Relaxed surfaces of C5Hf2Al4 (R-3m)

Miller indices refer to the conventional cell with roughly a = 3.3 Å, c = 40.9 Å. A slab's termination, or an adsorbate's site, needn't be the most stable one. Unless it was free, the lattice is the bulk crystal's, which may come from another functional.

A (0001) slab (4 Al, 5 C and 2 Hf atoms), relaxed in r2SCAN+D4:
11
Lattice="3.3128 0 0 -1.6564 2.8689 0 0 0 26.7423" pbc="T T F"
Al 0 0 7.587
C 0 1.913 7.8
Al 0 1.913 9.756
C 0 0 10.669
Hf 1.656 0.956 12.04
C 0 1.913 13.371
Hf 0 0 14.702
C 1.656 0.956 16.073
Al 0 1.913 16.987
C 0 1.913 18.942
Al 1.656 0.956 19.155
